Relaxed structures from a DFT study of Si on Ga's site in free-standing monolayer GaS

They can include metastable forms and reference structures, such as a clean host or a free molecule. Learned potentials proposed many of the starting structures, and made any amorphous part.

A slab (Ga71S72Si, charge -2, net moment 1 μB), relaxed in r2SCAN+rVV10:
144
Lattice="21.4627 0 0 -10.7314 18.5873 0 0 0 21" pbc="T T F"
S -8.854 17.485 7.728
S 8.912 17.518 7.85
S 10.724 8.234 7.936
S 14.32 8.235 7.944
S -5.344 11.33 7.916
S 5.357 11.348 7.941
S 8.929 11.328 7.91
S 12.526 11.326 7.899
S -7.119 14.41 7.867
S -3.553 14.446 7.919
S 7.143 14.436 7.915
S 10.72 14.422 7.863
S 0.015 14.46 7.95
S 3.583 14.461 7.95
S -5.347 17.551 7.905
S -0.022 2.018 8.01
S 3.51 2.082 8.024
S 7.122 2.068 7.982
S 10.728 2.065 7.971
S 14.333 2.068 7.988
S 8.925 5.149 7.966
S 12.523 5.147 7.966
S 16.116 5.146 7.982
S 5.329 5.152 7.995
S -3.553 8.238 7.961
S 0.006 8.238 8.012
S 3.561 8.248 7.986
S 7.134 8.236 7.955
S -1.771 11.346 7.953
S 1.792 11.352 7.968
S -1.778 17.562 7.955
S 1.808 17.565 7.969
S 5.389 17.568 7.968
S 17.95 2.094 8.088
S -1.754 5.107 8.138
S 1.769 5.149 8.08
Ga -8.929 15.483 8.885
Ga 10.803 18.436 8.911
Ga 8.919 3.085 9.044
Ga 12.529 3.085 9.046
Ga 7.12 6.172 9.048
Ga 10.721 6.175 9.027
Ga 14.325 6.174 9.038
Ga -5.345 9.273 9.012
Ga 5.348 9.286 9.035
Ga 8.927 9.273 9.005
Ga 12.521 9.272 8.996
Ga -7.143 12.369 8.968
Ga -3.567 12.383 9
Ga 0.008 12.392 9.029
Ga 3.582 12.393 9.026
Ga 7.152 12.384 8.999
Ga 10.729 12.374 8.958
Ga -5.363 15.487 8.965
Ga -1.783 15.49 9.013
Ga 1.802 15.494 9.029
Ga 5.385 15.493 9.017
Ga 8.948 15.493 8.967
Ga -7.2 18.562 8.981
Ga -3.597 18.576 9.025
Ga 0.008 18.585 9.038
Ga 14.34 0 9.053
Ga 5.305 3.085 9.076
Ga 16.126 3.095 9.093
Ga -3.564 6.183 9.085
Ga 3.553 6.192 9.129
Ga -1.776 9.281 9.055
Ga 1.786 9.285 9.074
Ga 7.216 18.577 9.055
Ga 1.703 3.069 9.236
Ga 0.018 6.195 9.195
Ga -1.69 3.021 9.289
Si 0.254 0.181 11.242
Ga 12.501 15.461 11.32
Ga -5.367 9.31 11.448
Ga 8.927 9.28 11.441
Ga 12.514 9.283 11.432
Ga -3.577 12.398 11.436
Ga 7.167 12.417 11.434
Ga 10.723 12.378 11.392
Ga 14.303 12.39 11.403
Ga -5.37 15.481 11.403
Ga -1.79 15.496 11.45
Ga 8.981 15.561 11.405
Ga -7.184 18.551 11.413
Ga 14.358 0.002 11.49
Ga 18.002 0.013 11.491
Ga 5.258 3.084 11.511
Ga 8.907 3.081 11.481
Ga 12.521 3.085 11.483
Ga 16.126 3.102 11.525
Ga -3.584 6.248 11.509
Ga 7.109 6.171 11.485
Ga 10.715 6.179 11.463
Ga 14.314 6.184 11.475
Ga -1.779 9.309 11.493
Ga 1.791 9.31 11.516
Ga 5.358 9.316 11.468
Ga 0.005 12.41 11.466
Ga 3.592 12.411 11.463
Ga 1.806 15.501 11.465
Ga 5.404 15.505 11.455
Ga -3.609 18.577 11.464
Ga 0.007 18.585 11.474
Ga 1.42 2.356 11.563
Ga 0.075 6.19 11.634
Ga 3.494 6.206 11.566
Ga -1.643 3.1 11.777
S 10.744 14.433 12.441
S -9.026 17.495 12.39
S 9.111 17.597 12.445
S 7.119 2.05 12.54
S 10.718 2.061 12.547
S 8.93 5.154 12.544
S 12.508 5.161 12.542
S 7.151 8.26 12.53
S 10.726 8.257 12.515
S 14.3 8.27 12.518
S -5.381 11.382 12.504
S -1.796 11.399 12.534
S 1.799 11.408 12.547
S 5.391 11.394 12.527
S 8.95 11.353 12.495
S 12.514 11.355 12.48
S -7.172 14.452 12.452
S -3.585 14.458 12.502
S 0.004 14.48 12.531
S 3.601 14.479 12.53
S 7.2 14.475 12.5
S -5.374 17.5 12.516
S -1.793 17.554 12.529
S 1.808 17.56 12.543
S 5.428 17.554 12.537
S 3.544 1.955 12.573
S 17.87 2.05 12.606
S 14.303 2.064 12.568
S 5.347 5.155 12.578
S 16.083 5.183 12.58
S -1.85 5.297 12.621
S -3.605 8.329 12.564
S -0.008 8.345 12.605
S 3.607 8.336 12.579
S 1.824 5.246 12.672
S -0.059 2.605 13.272

A slab (Ga71S72Si, charge -2, net moment 1 μB), relaxed in r2SCAN+rVV10:
144
Lattice="21.4627 0 0 -10.7314 18.5873 0 0 0 21" pbc="T T F"
S 17.876 2.044 8.2
S 0.006 2.084 8.187
S 3.592 2.076 8.223
S 7.168 2.069 8.211
S 10.739 2.069 8.196
S 14.312 2.062 8.197
S -1.784 5.173 8.206
S 1.799 5.184 8.153
S 5.372 5.173 8.214
S 8.952 5.168 8.195
S 12.528 5.167 8.201
S 16.104 5.159 8.198
S -3.574 8.263 8.199
S -0.001 8.261 8.207
S 3.583 8.262 8.203
S 7.159 8.267 8.192
S 10.74 8.267 8.193
S 14.311 8.265 8.196
S -5.365 11.359 8.202
S -1.79 11.356 8.197
S 1.784 11.357 8.2
S 5.361 11.355 8.192
S 8.941 11.361 8.198
S 12.521 11.366 8.197
S -7.146 14.46 8.199
S -3.58 14.457 8.206
S -0.001 14.455 8.2
S 3.571 14.453 8.207
S 7.147 14.455 8.21
S 10.705 14.46 8.195
S 5.359 17.547 8.218
S 8.902 17.532 8.207
S -8.927 17.553 8.193
S -5.342 17.555 8.164
S -1.784 17.556 8.208
S 1.785 17.55 8.197
Ga 19.67 3.089 9.249
Ga 12.507 15.485 9.247
Ga 10.689 18.569 9.248
Ga 3.589 0.008 9.293
Ga 10.739 0.005 9.277
Ga 1.797 3.109 9.287
Ga 5.381 3.104 9.293
Ga 8.954 3.103 9.274
Ga 12.53 3.094 9.275
Ga 16.104 3.091 9.275
Ga -3.579 6.199 9.28
Ga 0.035 6.184 9.277
Ga 3.558 6.191 9.281
Ga 7.171 6.206 9.275
Ga 10.733 6.204 9.272
Ga 14.327 6.2 9.275
Ga -5.363 9.286 9.28
Ga -1.787 9.293 9.275
Ga 1.794 9.286 9.28
Ga 5.367 9.296 9.271
Ga 8.948 9.291 9.272
Ga 12.525 9.302 9.27
Ga -7.156 12.399 9.277
Ga -3.571 12.392 9.278
Ga -0.008 12.389 9.277
Ga 3.58 12.385 9.279
Ga 7.143 12.391 9.277
Ga 10.732 12.401 9.274
Ga -5.365 15.519 9.273
Ga -1.79 15.482 9.28
Ga 1.786 15.487 9.277
Ga 5.362 15.478 9.299
Ga 8.925 15.481 9.334
Ga -3.588 18.584 9.283
Ga 3.569 18.585 9.281
Ga 7.14 18.577 9.338
Si 0.926 0.539 11.322
Ga 10.741 0.005 11.709
Ga 3.611 0.067 11.705
Ga 1.859 3.084 11.702
Ga 5.413 3.123 11.724
Ga 8.966 3.106 11.711
Ga 12.536 3.095 11.706
Ga 16.11 3.081 11.714
Ga 19.654 3.06 11.677
Ga -3.569 6.187 11.713
Ga 0.047 6.173 11.717
Ga 3.56 6.195 11.722
Ga 7.179 6.216 11.706
Ga 10.737 6.207 11.705
Ga 14.332 6.201 11.707
Ga -5.362 9.287 11.71
Ga -1.786 9.29 11.713
Ga 1.792 9.283 11.71
Ga 5.367 9.297 11.708
Ga 8.951 9.297 11.702
Ga 12.527 9.307 11.709
Ga -7.163 12.412 11.711
Ga -3.573 12.394 11.709
Ga -0.01 12.388 11.711
Ga 3.578 12.383 11.712
Ga 7.139 12.399 11.71
Ga 10.726 12.412 11.707
Ga -5.368 15.533 11.72
Ga -1.793 15.483 11.713
Ga 1.783 15.486 11.717
Ga 5.364 15.481 11.735
Ga 12.475 15.483 11.675
Ga -3.583 18.584 11.723
Ga 3.574 18.578 11.714
Ga 8.919 15.583 11.777
Ga 7.226 18.521 11.778
S 0.005 2.008 12.711
S -8.989 17.594 12.705
S 3.655 2.111 12.831
S 7.196 2.073 12.791
S 10.748 2.071 12.786
S 14.313 2.063 12.786
S 17.883 2.057 12.788
S -1.767 5.135 12.764
S 1.81 5.193 12.847
S 5.39 5.197 12.785
S 8.96 5.173 12.785
S 12.531 5.17 12.777
S 16.105 5.157 12.785
S -3.572 8.257 12.788
S -0.002 8.256 12.779
S 3.587 8.27 12.785
S 7.165 8.276 12.785
S 10.741 8.271 12.782
S 14.309 8.266 12.786
S 5.36 11.35 12.789
S -5.37 11.367 12.784
S -1.793 11.354 12.789
S 1.781 11.355 12.787
S 8.941 11.363 12.777
S 12.518 11.368 12.781
S 3.558 14.444 12.791
S 7.135 14.43 12.798
S -7.172 14.491 12.768
S -3.586 14.457 12.781
S -0.006 14.452 12.789
S 10.72 14.46 12.788
S 5.333 17.548 12.794
S 8.931 17.547 12.835
S -5.322 17.553 12.844
S -1.776 17.556 12.784
S 1.78 17.55 12.789

A slab (Ga71S72Si, charge +1), relaxed in HSE06:
144
Lattice="21.5908 0 0 -10.7954 18.6982 0 0 0 21" pbc="T T F"
S 3.616 2.088 8.174
S 7.205 2.079 8.221
S 10.797 2.078 8.227
S 14.388 2.079 8.222
S 17.977 2.088 8.175
S -1.8 5.202 8.2
S 1.803 5.202 8.201
S 5.404 5.2 8.221
S 8.999 5.196 8.228
S 12.594 5.195 8.227
S 16.19 5.2 8.221
S -3.598 8.312 8.227
S 0.001 8.313 8.221
S 3.601 8.313 8.227
S 7.198 8.311 8.226
S 10.797 8.309 8.227
S 14.395 8.311 8.225
S -5.396 11.426 8.227
S -1.798 11.428 8.226
S 1.8 11.427 8.227
S 5.398 11.426 8.228
S 8.994 11.421 8.221
S 12.599 11.421 8.221
S -7.19 14.538 8.2
S -3.595 14.543 8.221
S 0.001 14.544 8.227
S 3.598 14.543 8.222
S 7.192 14.538 8.201
S 10.796 14.525 8.174
S -5.389 17.658 8.201
S -1.796 17.66 8.228
S 1.799 17.661 8.228
S 5.391 17.658 8.201
S 0.001 2.067 8.252
S -9.005 17.666 8.252
S 9.007 17.666 8.253
Ga 3.628 0.022 9.24
Ga 17.964 0.022 9.24
Ga 1.833 3.131 9.24
Ga 19.76 3.131 9.239
Ga 9.001 15.547 9.24
Ga 12.592 15.548 9.239
Ga 0.001 0.001 9.279
Ga 7.204 0.003 9.284
Ga 10.797 0.004 9.295
Ga 14.39 0.002 9.285
Ga 5.411 3.124 9.274
Ga 9.003 3.121 9.293
Ga 12.59 3.121 9.293
Ga 16.182 3.124 9.274
Ga -3.601 6.237 9.283
Ga 0.001 6.237 9.273
Ga 3.604 6.237 9.283
Ga 7.204 6.237 9.292
Ga 10.797 6.234 9.295
Ga 14.389 6.237 9.292
Ga -5.399 9.348 9.294
Ga 5.401 9.348 9.295
Ga 8.998 9.343 9.292
Ga 12.596 9.343 9.292
Ga -1.798 9.352 9.291
Ga 1.801 9.352 9.291
Ga -7.195 12.461 9.283
Ga -3.595 12.465 9.291
Ga 0.001 12.466 9.294
Ga 3.598 12.465 9.292
Ga 7.197 12.461 9.284
Ga 10.797 12.452 9.274
Ga -5.393 15.58 9.273
Ga -1.796 15.582 9.292
Ga 1.798 15.582 9.292
Ga 5.395 15.581 9.274
Si 0.001 0.001 11.738
Ga 7.196 0.004 11.749
Ga 14.398 0.004 11.749
Ga 3.64 0.055 11.692
Ga 17.952 0.056 11.692
Ga 1.868 3.125 11.692
Ga 5.418 3.128 11.74
Ga 16.175 3.128 11.74
Ga 19.726 3.125 11.691
Ga -3.599 6.229 11.748
Ga 0.001 6.228 11.733
Ga 3.602 6.23 11.748
Ga 10.797 12.444 11.74
Ga 7.203 12.467 11.749
Ga 14.391 12.467 11.748
Ga 9.025 15.519 11.692
Ga 12.569 15.52 11.691
Ga -5.402 15.585 11.734
Ga 5.404 15.586 11.735
Ga 10.797 0.003 11.758
Ga 9.003 3.12 11.755
Ga 12.59 3.12 11.755
Ga 7.204 6.237 11.755
Ga 10.797 6.234 11.758
Ga 14.389 6.237 11.754
Ga -5.399 9.348 11.757
Ga -1.797 9.349 11.753
Ga 1.8 9.348 11.753
Ga 5.401 9.348 11.758
Ga 8.997 9.343 11.755
Ga 12.596 9.343 11.754
Ga -3.598 12.467 11.753
Ga 0.001 12.466 11.756
Ga 3.601 12.467 11.753
Ga -1.8 15.583 11.754
Ga 1.802 15.583 11.754
S 0.001 1.963 12.684
S -9.095 17.717 12.683
S 9.097 17.718 12.683
S 3.607 2.082 12.816
S 7.196 2.079 12.816
S 10.797 2.079 12.826
S 14.397 2.079 12.815
S 17.987 2.083 12.817
S -1.785 5.159 12.803
S 1.787 5.159 12.803
S 5.398 5.193 12.815
S 8.997 5.194 12.824
S 12.597 5.194 12.824
S 16.195 5.193 12.815
S -3.594 8.302 12.817
S 0.001 8.294 12.813
S 3.596 8.302 12.818
S 7.198 8.311 12.825
S 10.797 8.312 12.824
S 14.395 8.311 12.825
S -5.403 11.435 12.817
S -1.8 11.426 12.82
S 1.803 11.426 12.82
S 5.405 11.435 12.818
S 8.999 11.429 12.815
S 12.595 11.429 12.815
S 0.001 14.546 12.821
S 10.797 14.536 12.817
S -7.22 14.573 12.804
S -3.612 14.552 12.813
S 3.614 14.552 12.813
S 7.223 14.573 12.805
S -5.434 17.667 12.804
S -1.808 17.662 12.819
S 1.81 17.662 12.819
S 5.436 17.667 12.805

A slab (Ga71S72Si, net moment 1 μB), relaxed in HSE06:
144
Lattice="21.5908 0 0 -10.7954 18.6982 0 0 0 21" pbc="T T F"
S 8.984 17.652 8.148
S -0.008 2.076 8.232
S 3.603 2.08 8.213
S 7.194 2.077 8.244
S 10.791 2.079 8.232
S 14.388 2.082 8.216
S 17.983 2.093 8.177
S -1.795 5.209 8.212
S 1.801 5.189 8.227
S 5.396 5.192 8.244
S 8.993 5.192 8.236
S 12.593 5.196 8.226
S 16.193 5.204 8.216
S -3.592 8.318 8.223
S 0.007 8.314 8.23
S 3.602 8.308 8.24
S 7.196 8.306 8.232
S 10.796 8.308 8.226
S 14.399 8.313 8.221
S -5.388 11.428 8.223
S -1.791 11.432 8.229
S 1.806 11.429 8.23
S 5.403 11.425 8.23
S 8.996 11.419 8.216
S 12.604 11.422 8.216
S -7.182 14.539 8.212
S -3.591 14.547 8.23
S 0.006 14.547 8.23
S 3.602 14.545 8.217
S 7.199 14.538 8.195
S 10.805 14.527 8.177
S -9.002 17.653 8.233
S -5.401 17.664 8.227
S -1.8 17.664 8.24
S 1.8 17.664 8.23
S 5.395 17.664 8.194
Ga 18.005 0.006 9.225
Ga 9.008 15.589 9.225
Ga 3.576 0.018 9.294
Ga 10.797 0.002 9.3
Ga 14.403 0.003 9.281
Ga 1.804 3.088 9.294
Ga 5.392 3.113 9.305
Ga 8.994 3.115 9.304
Ga 12.592 3.118 9.291
Ga 16.191 3.121 9.268
Ga 19.772 3.126 9.254
Ga -3.596 6.24 9.283
Ga 0.011 6.233 9.29
Ga 3.59 6.227 9.305
Ga 7.195 6.232 9.304
Ga 10.794 6.232 9.295
Ga 14.394 6.237 9.287
Ga 5.4 9.35 9.3
Ga 8.996 9.346 9.291
Ga 12.598 9.347 9.287
Ga -5.393 9.352 9.289
Ga -1.791 9.354 9.293
Ga 1.805 9.353 9.299
Ga -7.189 12.464 9.283
Ga -3.591 12.47 9.293
Ga 0.008 12.47 9.296
Ga 3.605 12.471 9.291
Ga 7.204 12.472 9.281
Ga 10.799 12.461 9.268
Ga -5.392 15.591 9.29
Ga -1.793 15.584 9.299
Ga 1.807 15.585 9.291
Ga 5.407 15.587 9.264
Ga 12.593 15.559 9.254
Ga -3.608 18.693 9.305
Ga 10.79 18.696 9.267
Ga 3.566 0.038 11.732
Ga 14.433 0.006 11.743
Ga 18.057 0.039 11.682
Si 0.224 0.128 11.655
Ga 1.816 3.069 11.731
Ga 16.186 3.123 11.731
Ga 19.735 3.138 11.71
Ga -3.595 6.24 11.745
Ga 14.395 6.237 11.748
Ga 12.599 9.348 11.748
Ga -7.188 12.465 11.745
Ga 7.221 12.496 11.743
Ga 10.798 12.456 11.731
Ga 12.585 15.523 11.71
Ga 5.431 15.601 11.725
Ga 9.062 15.619 11.682
Ga 10.808 0.002 11.762
Ga 5.394 3.114 11.77
Ga 8.996 3.115 11.765
Ga 12.594 3.117 11.752
Ga 0.013 6.229 11.752
Ga 3.586 6.225 11.768
Ga 7.195 6.234 11.765
Ga 10.796 6.233 11.757
Ga 8.997 9.349 11.752
Ga -5.392 9.352 11.751
Ga -1.79 9.353 11.754
Ga 1.807 9.355 11.761
Ga 5.406 9.359 11.762
Ga -3.59 12.471 11.754
Ga 0.013 12.473 11.757
Ga 3.614 12.48 11.752
Ga -5.393 15.595 11.751
Ga -1.79 15.585 11.76
Ga 1.82 15.588 11.752
Ga -3.611 18.691 11.768
S 9.2 17.777 12.65
S -0.046 2.026 12.756
S 7.196 2.075 12.83
S 10.801 2.079 12.827
S 14.403 2.081 12.809
S 17.983 2.082 12.8
S -1.796 5.189 12.81
S 1.789 5.175 12.827
S 5.395 5.194 12.83
S 8.998 5.195 12.828
S 12.6 5.195 12.818
S 16.197 5.195 12.806
S -3.593 8.313 12.817
S 0.006 8.31 12.819
S 3.604 8.314 12.825
S 7.201 8.314 12.827
S 10.799 8.314 12.818
S 14.398 8.313 12.815
S -5.393 11.43 12.816
S -1.79 11.432 12.82
S 1.816 11.438 12.822
S 9.004 11.432 12.809
S 12.598 11.429 12.806
S 5.422 11.452 12.813
S -7.199 14.548 12.81
S -3.596 14.548 12.819
S 10.794 14.533 12.8
S 0.018 14.551 12.822
S 3.635 14.564 12.807
S 7.256 14.603 12.78
S -9.064 17.645 12.758
S -5.42 17.66 12.827
S -1.793 17.662 12.825
S 1.833 17.667 12.813
S 5.479 17.68 12.78
S 3.593 2.074 12.852

A slab (Ga71S72Si, net moment 1 μB), relaxed in HSE06:
144
Lattice="21.5908 0 0 -10.7954 18.6982 0 0 0 21" pbc="T T F"
S 8.975 17.646 8.147
S -0.015 2.071 8.236
S 3.594 2.075 8.214
S 7.186 2.073 8.245
S 10.784 2.074 8.232
S 14.381 2.078 8.215
S 17.977 2.09 8.179
S -1.802 5.205 8.213
S 1.794 5.184 8.23
S 5.388 5.187 8.245
S 8.986 5.188 8.236
S 12.586 5.192 8.226
S 16.187 5.2 8.217
S -3.599 8.314 8.224
S 0.001 8.31 8.231
S 3.595 8.303 8.239
S 7.189 8.302 8.232
S 10.789 8.303 8.226
S 14.392 8.309 8.222
S -5.394 11.424 8.224
S -1.797 11.428 8.23
S 1.799 11.426 8.23
S 5.396 11.421 8.23
S 8.99 11.415 8.216
S 12.597 11.417 8.217
S -7.188 14.534 8.212
S -3.598 14.544 8.231
S -0.001 14.544 8.23
S 3.595 14.541 8.216
S 7.192 14.534 8.195
S 10.798 14.522 8.178
S -9.008 17.647 8.233
S -5.409 17.659 8.23
S -1.807 17.66 8.239
S 1.794 17.661 8.23
S 5.388 17.66 8.195
Ga 17.998 0.002 9.226
Ga 9.001 15.583 9.226
Ga 3.568 0.014 9.295
Ga 14.397 -0.001 9.281
Ga 1.796 3.083 9.297
Ga 5.383 3.108 9.305
Ga 8.987 3.111 9.303
Ga 12.585 3.114 9.291
Ga 16.184 3.118 9.269
Ga 19.766 3.123 9.256
Ga -3.602 6.237 9.284
Ga 0.003 6.229 9.291
Ga 3.583 6.224 9.306
Ga 7.188 6.227 9.303
Ga 10.787 6.227 9.295
Ga 14.387 6.233 9.287
Ga 1.798 9.349 9.299
Ga 5.393 9.346 9.3
Ga 8.989 9.341 9.291
Ga 12.591 9.342 9.287
Ga 16.192 9.348 9.29
Ga -1.798 9.35 9.294
Ga -7.196 12.46 9.284
Ga -3.597 12.466 9.294
Ga 0.002 12.467 9.295
Ga 3.598 12.467 9.29
Ga 7.198 12.468 9.281
Ga 10.792 12.455 9.269
Ga -5.4 15.586 9.291
Ga -1.8 15.581 9.299
Ga 1.801 15.581 9.29
Ga 5.401 15.583 9.264
Ga 12.587 15.555 9.255
Ga -3.615 18.689 9.305
Ga -0.005 18.696 9.3
Ga 10.78 18.686 9.264
Ga 3.559 0.033 11.733
Ga 14.427 0.002 11.743
Ga 18.053 0.036 11.683
Si 0.221 0.13 11.656
Ga 1.808 3.067 11.735
Ga 16.179 3.119 11.731
Ga 19.729 3.136 11.713
Ga -3.602 6.238 11.747
Ga 14.388 6.233 11.748
Ga 12.592 9.343 11.748
Ga -7.195 12.46 11.746
Ga 7.216 12.493 11.743
Ga 10.791 12.451 11.731
Ga 12.579 15.517 11.711
Ga 5.425 15.597 11.725
Ga 9.058 15.616 11.683
Ga 5.385 3.109 11.771
Ga 8.989 3.11 11.765
Ga 12.588 3.113 11.752
Ga 0.005 6.227 11.753
Ga 3.58 6.223 11.769
Ga 7.188 6.229 11.765
Ga 10.789 6.228 11.757
Ga -5.399 9.349 11.751
Ga 8.99 9.344 11.752
Ga -1.797 9.35 11.755
Ga 1.801 9.352 11.761
Ga 5.399 9.356 11.761
Ga -3.597 12.467 11.755
Ga 0.006 12.469 11.757
Ga 3.608 12.477 11.752
Ga -5.401 15.589 11.753
Ga -1.796 15.582 11.761
Ga 1.814 15.585 11.752
Ga -3.617 18.687 11.769
Ga 0.006 18.696 11.762
S 9.199 17.776 12.65
S -0.055 2.027 12.763
S 7.188 2.071 12.83
S 10.794 2.075 12.827
S 14.396 2.078 12.81
S 17.976 2.078 12.801
S -1.803 5.188 12.813
S 1.782 5.173 12.828
S 5.388 5.19 12.83
S 8.991 5.191 12.827
S 12.592 5.191 12.817
S 16.19 5.191 12.807
S -3.6 8.31 12.818
S -0.001 8.308 12.82
S 3.598 8.312 12.825
S 7.194 8.31 12.827
S 10.792 8.309 12.817
S 14.392 8.309 12.816
S -5.399 11.426 12.817
S -1.796 11.429 12.82
S 1.81 11.435 12.821
S 5.415 11.449 12.812
S 8.997 11.428 12.81
S 12.591 11.425 12.807
S -7.205 14.543 12.812
S -3.602 14.544 12.82
S 0.012 14.548 12.821
S 10.788 14.528 12.8
S 3.629 14.56 12.808
S 7.251 14.6 12.78
S -9.071 17.638 12.759
S -5.426 17.655 12.827
S -1.799 17.658 12.825
S 1.827 17.664 12.812
S 5.474 17.677 12.78
S 3.584 2.07 12.853

A slab (Ga71S72Si, charge -1), relaxed in HSE06:
144
Lattice="21.5908 0 0 -10.7954 18.6982 0 0 0 21" pbc="T T F"
S 17.974 2.048 8.19
S -0.001 2.094 8.178
S 3.608 2.083 8.208
S 7.2 2.074 8.2
S 10.796 2.074 8.185
S 14.389 2.069 8.19
S -1.801 5.196 8.194
S 1.802 5.207 8.154
S 5.396 5.199 8.201
S 8.997 5.195 8.189
S 12.596 5.192 8.19
S 16.194 5.187 8.196
S -3.605 8.305 8.198
S -0.008 8.303 8.202
S 3.593 8.307 8.198
S 7.194 8.312 8.186
S 10.794 8.312 8.19
S 14.392 8.309 8.195
S -5.406 11.423 8.197
S -1.809 11.42 8.193
S 1.787 11.42 8.193
S 5.383 11.421 8.187
S 8.986 11.427 8.189
S 12.588 11.431 8.195
S -7.196 14.541 8.192
S -3.609 14.539 8.2
S -0.011 14.535 8.192
S 3.585 14.535 8.198
S 7.179 14.537 8.204
S 10.761 14.542 8.188
S 1.788 17.65 8.186
S 5.383 17.647 8.205
S 8.946 17.631 8.2
S -8.983 17.651 8.179
S -5.385 17.655 8.152
S -1.804 17.656 8.196
Ga 19.779 3.099 9.23
Ga 12.574 15.579 9.229
Ga 10.747 18.672 9.215
Ga 3.593 0.008 9.278
Ga 1.803 3.107 9.279
Ga 5.402 3.119 9.27
Ga 8.999 3.113 9.254
Ga 12.596 3.11 9.253
Ga 16.195 3.101 9.259
Ga -3.595 6.224 9.264
Ga 0.021 6.211 9.26
Ga 3.576 6.221 9.262
Ga 7.195 6.236 9.255
Ga 10.796 6.233 9.253
Ga 14.397 6.228 9.258
Ga -1.805 9.343 9.262
Ga 1.792 9.342 9.261
Ga 5.391 9.347 9.255
Ga 16.19 9.348 9.263
Ga 8.991 9.353 9.253
Ga 12.592 9.354 9.257
Ga -7.203 12.473 9.262
Ga -3.606 12.464 9.261
Ga -0.011 12.459 9.259
Ga 3.587 12.459 9.26
Ga 7.181 12.462 9.261
Ga 10.783 12.475 9.258
Ga -5.406 15.611 9.257
Ga -1.809 15.579 9.259
Ga 1.788 15.575 9.259
Ga 5.385 15.574 9.281
Ga 8.97 15.568 9.323
Ga -3.62 18.684 9.26
Ga -0.005 18.693 9.254
Ga 3.588 18.686 9.261
Ga 7.172 18.682 9.323
Si 0.938 0.543 11.288
Ga 3.632 0.055 11.713
Ga 1.864 3.118 11.715
Ga 5.432 3.136 11.73
Ga 9.01 3.116 11.714
Ga 12.602 3.11 11.713
Ga 16.203 3.09 11.721
Ga 19.766 3.067 11.684
Ga -3.587 6.211 11.725
Ga 0.028 6.203 11.728
Ga 3.581 6.23 11.731
Ga 7.204 6.245 11.715
Ga 10.8 6.236 11.714
Ga 14.401 6.227 11.718
Ga -1.805 9.341 11.721
Ga 1.79 9.34 11.722
Ga 16.191 9.348 11.725
Ga 5.392 9.35 11.715
Ga 8.994 9.359 11.714
Ga 12.593 9.358 11.718
Ga -7.21 12.487 11.723
Ga -3.608 12.465 11.72
Ga -0.013 12.458 11.721
Ga 3.584 12.457 11.722
Ga 7.177 12.469 11.72
Ga 10.777 12.487 11.72
Ga -5.409 15.621 11.725
Ga -1.811 15.578 11.72
Ga 1.785 15.574 11.721
Ga 5.386 15.575 11.746
Ga 12.539 15.584 11.682
Ga -3.609 18.684 11.729
Ga -0.002 18.693 11.713
Ga 3.591 18.679 11.72
Ga 8.958 15.672 11.789
Ga 7.256 18.62 11.79
S 0.015 2.004 12.684
S -9.052 17.709 12.681
S 3.665 2.115 12.823
S 7.227 2.078 12.784
S 10.804 2.075 12.78
S 14.389 2.069 12.78
S 17.985 2.061 12.788
S -1.784 5.153 12.768
S 1.814 5.231 12.848
S 5.413 5.219 12.785
S 9.003 5.198 12.778
S 12.597 5.192 12.778
S 16.194 5.182 12.781
S -3.602 8.298 12.787
S -0.01 8.299 12.78
S 3.599 8.317 12.783
S 7.199 8.319 12.781
S 10.795 8.314 12.778
S 14.39 8.308 12.783
S -5.41 11.431 12.785
S -1.812 11.42 12.787
S 1.783 11.418 12.787
S 5.381 11.415 12.785
S 8.986 11.427 12.78
S 12.585 11.434 12.779
S -3.613 14.54 12.778
S -0.016 14.533 12.786
S 3.569 14.526 12.789
S 7.162 14.508 12.798
S 10.778 14.545 12.787
S -7.224 14.577 12.766
S 5.35 17.647 12.798
S 8.959 17.638 12.847
S -5.357 17.653 12.846
S -1.793 17.656 12.781
S 1.78 17.651 12.785
